Relaxed crystal structures

Re2OsIr (P-6m2), relaxed in r2SCAN:
{"group": "P-6m2", "cell": {"a": 2.751, "c": 8.742}, "sites": [["Ir", "1a", 0, 0, 0], ["Os", "1b", 0, 0, 0.5], ["Re", "2h", "1/3", "2/3", 0.2511]]}

WRe6Ir (P-6m2), relaxed in r2SCAN:
{"group": "P-6m2", "cell": {"a": 5.524, "c": 4.466}, "sites": [["W", "1c", "1/3", "2/3", 0], ["Ir", "1f", "2/3", "1/3", 0.5], ["Re", "3j", 0.8333, 0.1667, 0], ["Re", "3k", 0.1635, 0.8365, 0.5]]}

W4IrC3 (P-6m2), relaxed in r2SCAN:
{"group": "P-6m2", "cell": {"a": 2.883, "c": 12.892}, "sites": [["Ir", "1c", "1/3", "2/3", 0], ["W", "2g", 0, 0, 0.1705], ["W", "2g", 0, 0, 0.3896], ["C", "2h", "1/3", "2/3", 0.2786], ["C", "1d", "1/3", "2/3", 0.5]]}

WIrBe2 (Fm-3m), relaxed in SCAN:
{"group": "Fm-3m", "cell": {"a": 5.64}, "sites": [["W", "4a", 0, 0, 0], ["Ir", "4b", 0.5, 0.5, 0.5], ["Be", "8c", 0.25, 0.25, 0.25]]}

WRu6Ir (P-6m2), relaxed in r2SCAN:
{"group": "P-6m2", "cell": {"a": 5.446, "c": 4.31}, "sites": [["W", "1c", "1/3", "2/3", 0], ["Ir", "1f", "2/3", "1/3", 0.5], ["Ru", "3j", 0.8303, 0.1697, 0], ["Ru", "3k", 0.164, 0.836, 0.5]]}

Re6IrB3 (P63mc), relaxed in r2SCAN:
{"group": "P6_3mc", "cell": {"a": 7.476, "c": 4.916}, "sites": [["Re", "6c", 0.454, 0.546, 0.318], ["Re", "6c", 0.1227, 0.8773, 0.0244], ["Ir", "2b", "1/3", "2/3", 0.8446], ["B", "6c", 0.1898, 0.8102, 0.6157]]}

W2OsIr (Pmm2), relaxed in r2SCAN:
{"group": "Pmm2", "cell": {"a": 2.787, "b": 4.471, "c": 4.796}, "sites": [["W", "1a", 0, 0, 0], ["W", "1b", 0, 0.5, 0.3518], ["Os", "1c", 0.5, 0, 0.4942], ["Ir", "1d", 0.5, 0.5, 0.8536]]}
